Relaxed surfaces of Na2HfTe3 (C2/c)

Miller indices refer to the conventional cell with roughly a = 7.4 Å, b = 12.9 Å, c = 14.9 Å, beta = 99.6°. A slab's termination, or an adsorbate's site, needn't be the most stable one. Unless it was free, the lattice is the bulk crystal's, which may come from another functional.

A (101) slab (12 Hf, 24 Na and 36 Te atoms), relaxed in r2SCAN+rVV10 with the first 24 atoms held:
72
Lattice="12.8531 0 0 0 17.7197 0 0 0 21.5166" pbc="T T F"
Te 1.225 5.493 10.579
Te 9.46 5.516 10.577
Te 5.201 14.352 10.579
Te 9.82 14.376 10.577
Te 5.356 1.421 10.687
Na 7.439 7.897 10.658
Te 1.07 10.281 10.687
Na 11.841 16.757 10.658
Hf 3.247 3.39 10.758
Hf 7.492 3.39 10.758
Na 11.755 3.39 10.758
Te 5.356 5.359 10.829
Na 3.213 7.82 10.758
Hf 3.18 12.25 10.758
Na 7.524 12.25 10.758
Hf 11.787 12.25 10.758
Te 1.07 14.219 10.829
Na 3.213 16.68 10.758
Te 1.225 1.288 10.937
Te 9.46 1.264 10.939
Na 11.841 7.743 10.859
Te 5.201 10.147 10.937
Te 9.82 10.124 10.939
Na 7.439 16.603 10.859
Te 11.764 3.686 7.235
Te 2.945 7.466 7.233
Te 7.515 12.546 7.235
Te 3.482 16.325 7.233
Te 7.696 7.457 7.262
Te 11.584 16.317 7.262
Na 1.027 0.78 7.505
Na 5.4 9.64 7.505
Na 9.77 1.035 7.587
Na 5.384 1.059 7.563
Na 5.307 5.443 7.622
Te 11.761 7.444 7.611
Na 1.042 9.919 7.563
Na 9.51 9.895 7.587
Na 1.12 14.303 7.622
Te 7.519 16.304 7.611
Te 2.917 3.296 7.862
Te 7.728 3.334 7.854
Hf 1.068 5.552 7.858
Hf 9.62 5.553 7.863
Te 3.509 12.155 7.862
Te 11.552 12.194 7.854
Hf 5.358 14.412 7.858
Hf 9.66 14.413 7.863
Hf 1.068 1.228 13.659
Hf 9.62 1.227 13.654
Te 7.728 3.446 13.663
Te 2.917 3.485 13.655
Hf 5.358 10.088 13.659
Hf 9.66 10.087 13.654
Te 3.509 12.344 13.655
Te 11.552 12.306 13.663
Na 5.307 1.337 13.894
Na 9.77 5.745 13.929
Te 7.519 8.196 13.906
Na 1.12 10.197 13.894
Na 9.51 14.605 13.929
Te 11.761 17.055 13.906
Na 5.384 5.721 13.954
Na 1.027 6 14.011
Na 1.042 14.581 13.954
Na 5.4 14.86 14.011
Te 11.764 3.094 14.282
Te 3.482 8.174 14.283
Te 11.584 8.183 14.254
Te 7.515 11.954 14.282
Te 2.945 17.034 14.283
Te 7.696 17.043 14.254

A (101) slab with CO added as an adsorbate (1 C, 12 Hf, 24 Na, 1 O and 36 Te atoms), relaxed in r2SCAN+rVV10 with the first 48 atoms held:
74
Lattice="12.8531 0 0 0 17.7197 0 0 0 21.5166" pbc="T T F"
Te 11.764 3.686 5.985
Te 2.945 7.466 5.983
Te 7.696 7.457 6.012
Te 7.515 12.546 5.985
Te 3.482 16.325 5.983
Te 11.584 16.317 6.012
Na 1.027 0.78 6.255
Na 9.77 1.035 6.337
Na 5.384 1.059 6.313
Na 5.4 9.64 6.255
Na 1.042 9.919 6.313
Na 9.51 9.895 6.337
Na 5.307 5.443 6.372
Te 11.761 7.444 6.361
Na 1.12 14.303 6.372
Te 7.519 16.304 6.361
Te 2.917 3.296 6.612
Te 7.728 3.334 6.604
Hf 1.068 5.552 6.608
Hf 9.62 5.553 6.613
Te 3.509 12.155 6.612
Te 11.552 12.194 6.604
Hf 5.358 14.412 6.608
Hf 9.66 14.413 6.613
Te 1.225 5.493 9.329
Te 9.46 5.516 9.327
Te 5.201 14.352 9.329
Te 9.82 14.376 9.327
Te 5.356 1.421 9.437
Na 7.439 7.897 9.408
Te 1.07 10.281 9.437
Na 11.841 16.757 9.408
Hf 3.247 3.39 9.508
Hf 7.492 3.39 9.508
Na 11.755 3.39 9.508
Na 3.213 7.82 9.508
Hf 3.18 12.25 9.508
Na 7.524 12.25 9.508
Hf 11.787 12.25 9.508
Na 3.213 16.68 9.508
Te 5.356 5.359 9.579
Na 11.841 7.743 9.609
Te 1.07 14.219 9.579
Na 7.439 16.603 9.609
Te 1.225 1.288 9.687
Te 9.46 1.264 9.689
Te 5.201 10.147 9.687
Te 9.82 10.124 9.689
Hf 9.584 1.247 12.4
Te 7.711 3.449 12.424
Te 2.928 3.482 12.394
Hf 5.348 10.083 12.408
Hf 9.658 10.078 12.403
Te 3.502 12.336 12.406
Te 11.55 12.3 12.414
Hf 1.033 1.135 12.466
Na 5.296 1.323 12.623
Na 1.117 10.189 12.64
Na 5.366 5.72 12.711
Na 9.744 5.767 12.664
Na 1.019 5.981 12.732
Te 7.514 8.193 12.656
Na 1.022 14.545 12.709
Na 9.493 14.58 12.688
Na 5.447 14.793 12.751
Te 11.724 17.055 12.806
Te 11.73 3.121 12.937
Te 3.474 8.169 13.032
Te 11.582 8.179 13.009
Te 7.512 11.945 13.04
Te 2.978 16.948 12.967
Te 7.684 17.028 12.975
C 1.399 1.737 14.638
O 1.588 2.025 15.719

A (101) slab with CO added as an adsorbate (1 C, 12 Hf, 24 Na, 1 O and 36 Te atoms), relaxed in r2SCAN+rVV10 with the first 48 atoms held:
74
Lattice="12.8531 0 0 0 17.7197 0 0 0 21.5166" pbc="T T F"
Te 11.764 3.686 5.985
Te 2.945 7.466 5.983
Te 7.696 7.457 6.012
Te 7.515 12.546 5.985
Te 3.482 16.325 5.983
Te 11.584 16.317 6.012
Na 1.027 0.78 6.255
Na 9.77 1.035 6.337
Na 5.384 1.059 6.313
Na 5.4 9.64 6.255
Na 1.042 9.919 6.313
Na 9.51 9.895 6.337
Na 5.307 5.443 6.372
Te 11.761 7.444 6.361
Na 1.12 14.303 6.372
Te 7.519 16.304 6.361
Te 2.917 3.296 6.612
Te 7.728 3.334 6.604
Hf 1.068 5.552 6.608
Hf 9.62 5.553 6.613
Te 3.509 12.155 6.612
Te 11.552 12.194 6.604
Hf 5.358 14.412 6.608
Hf 9.66 14.413 6.613
Te 1.225 5.493 9.329
Te 9.46 5.516 9.327
Te 5.201 14.352 9.329
Te 9.82 14.376 9.327
Te 5.356 1.421 9.437
Na 7.439 7.897 9.408
Te 1.07 10.281 9.437
Na 11.841 16.757 9.408
Hf 3.247 3.39 9.508
Hf 7.492 3.39 9.508
Na 11.755 3.39 9.508
Na 3.213 7.82 9.508
Hf 3.18 12.25 9.508
Na 7.524 12.25 9.508
Hf 11.787 12.25 9.508
Na 3.213 16.68 9.508
Te 5.356 5.359 9.579
Na 11.841 7.743 9.609
Te 1.07 14.219 9.579
Na 7.439 16.603 9.609
Te 1.225 1.288 9.687
Te 9.46 1.264 9.689
Te 5.201 10.147 9.687
Te 9.82 10.124 9.689
Hf 1.063 1.232 12.41
Hf 9.621 1.23 12.404
Te 7.724 3.448 12.411
Te 2.918 3.486 12.403
Hf 5.358 10.087 12.409
Hf 9.662 10.078 12.404
Te 3.502 12.338 12.401
Te 11.55 12.305 12.412
Na 5.303 1.334 12.646
Te 7.518 8.191 12.648
Na 1.121 10.191 12.64
Te 11.758 17.056 12.649
Na 5.383 5.72 12.705
Na 9.768 5.742 12.68
Na 1.043 14.584 12.703
Na 9.501 14.604 12.679
Na 1.028 5.993 12.765
Na 5.382 14.891 12.751
Te 11.763 3.098 13.043
Te 3.484 8.172 13.04
Te 11.586 8.178 13.006
Te 7.52 11.943 13.046
Te 7.701 17.052 13.019
Te 2.934 17.042 13.055
C 5.42 14.154 15.233
O 5.386 13.753 16.284

A (101) slab (12 Hf, 24 Na and 36 Te atoms), relaxed in HSE06+D4 with the first 48 atoms held:
72
Lattice="12.8531 0 0 0 17.7197 0 0 0 21.5166" pbc="T T F"
Te 11.764 3.686 5.985
Te 2.945 7.466 5.983
Te 7.696 7.457 6.012
Te 7.515 12.546 5.985
Te 3.482 16.325 5.983
Te 11.584 16.317 6.012
Na 1.027 0.78 6.255
Na 9.77 1.035 6.337
Na 5.384 1.059 6.313
Na 5.4 9.64 6.255
Na 1.042 9.919 6.313
Na 9.51 9.895 6.337
Na 5.307 5.443 6.372
Te 11.761 7.444 6.361
Na 1.12 14.303 6.372
Te 7.519 16.304 6.361
Te 2.917 3.296 6.612
Te 7.728 3.334 6.604
Hf 1.068 5.552 6.608
Hf 9.62 5.553 6.613
Te 3.509 12.155 6.612
Te 11.552 12.194 6.604
Hf 5.358 14.412 6.608
Hf 9.66 14.413 6.613
Te 1.225 5.493 9.329
Te 9.46 5.516 9.327
Te 5.201 14.352 9.329
Te 9.82 14.376 9.327
Te 5.356 1.421 9.437
Na 7.439 7.897 9.408
Te 1.07 10.281 9.437
Na 11.841 16.757 9.408
Hf 3.247 3.39 9.508
Hf 7.492 3.39 9.508
Na 11.755 3.39 9.508
Na 3.213 7.82 9.508
Hf 3.18 12.25 9.508
Na 7.524 12.25 9.508
Hf 11.787 12.25 9.508
Na 3.213 16.68 9.508
Te 5.356 5.359 9.579
Na 11.841 7.743 9.609
Te 1.07 14.219 9.579
Na 7.439 16.603 9.609
Te 1.225 1.288 9.687
Te 9.46 1.264 9.689
Te 5.201 10.147 9.687
Te 9.82 10.124 9.689
Hf 1.067 1.23 12.407
Hf 9.617 1.225 12.401
Te 7.741 3.442 12.402
Te 2.9 3.486 12.386
Hf 5.36 10.09 12.407
Hf 9.663 10.085 12.401
Te 3.527 12.346 12.386
Te 11.538 12.302 12.402
Na 5.31 1.327 12.63
Te 7.52 8.211 12.646
Na 1.116 10.187 12.63
Te 11.759 17.07 12.646
Na 1.049 6.016 12.715
Na 5.378 14.876 12.715
Na 5.362 5.75 12.76
Na 9.768 5.729 12.799
Na 1.065 14.61 12.76
Na 9.511 14.589 12.799
Te 11.762 3.086 13.017
Te 3.473 8.188 13.012
Te 11.584 8.173 12.967
Te 7.518 11.946 13.017
Te 2.953 17.048 13.012
Te 7.696 17.033 12.967

A (101) slab with CO added as an adsorbate (1 C, 12 Hf, 24 Na, 1 O and 36 Te atoms), relaxed in HSE06+D4 with the first 48 atoms held:
74
Lattice="12.8531 0 0 0 17.7197 0 0 0 21.5166" pbc="T T F"
Te 11.764 3.686 5.985
Te 2.945 7.466 5.983
Te 7.696 7.457 6.012
Te 7.515 12.546 5.985
Te 3.482 16.325 5.983
Te 11.584 16.317 6.012
Na 1.027 0.78 6.255
Na 9.77 1.035 6.337
Na 5.384 1.059 6.313
Na 5.4 9.64 6.255
Na 1.042 9.919 6.313
Na 9.51 9.895 6.337
Na 5.307 5.443 6.372
Te 11.761 7.444 6.361
Na 1.12 14.303 6.372
Te 7.519 16.304 6.361
Te 2.917 3.296 6.612
Te 7.728 3.334 6.604
Hf 1.068 5.552 6.608
Hf 9.62 5.553 6.613
Te 3.509 12.155 6.612
Te 11.552 12.194 6.604
Hf 5.358 14.412 6.608
Hf 9.66 14.413 6.613
Te 1.225 5.493 9.329
Te 9.46 5.516 9.327
Te 5.201 14.352 9.329
Te 9.82 14.376 9.327
Te 5.356 1.421 9.437
Na 7.439 7.897 9.408
Te 1.07 10.281 9.437
Na 11.841 16.757 9.408
Hf 3.247 3.39 9.508
Hf 7.492 3.39 9.508
Na 11.755 3.39 9.508
Na 3.213 7.82 9.508
Hf 3.18 12.25 9.508
Na 7.524 12.25 9.508
Hf 11.787 12.25 9.508
Na 3.213 16.68 9.508
Te 5.356 5.359 9.579
Na 11.841 7.743 9.609
Te 1.07 14.219 9.579
Na 7.439 16.603 9.609
Te 1.225 1.288 9.687
Te 9.46 1.264 9.689
Te 5.201 10.147 9.687
Te 9.82 10.124 9.689
Hf 9.572 1.252 12.396
Te 2.895 3.478 12.384
Te 7.717 3.455 12.413
Hf 5.357 10.085 12.405
Hf 9.665 10.083 12.399
Te 3.523 12.338 12.393
Te 11.536 12.306 12.404
Hf 1.02 1.15 12.453
Na 5.289 1.329 12.612
Te 7.524 8.206 12.633
Na 1.115 10.191 12.628
Na 9.758 5.763 12.66
Na 1.01 5.982 12.71
Na 9.478 14.583 12.692
Na 5.435 14.808 12.749
Na 5.347 5.736 12.767
Na 1.04 14.567 12.761
Te 11.708 17.075 12.792
Te 11.72 3.124 12.907
Te 7.672 17.027 12.937
Te 3.469 8.187 13.013
Te 11.587 8.175 12.968
Te 7.517 11.946 13.014
Te 2.969 16.978 12.966
C 1.347 1.729 14.664
O 1.517 2.003 15.743
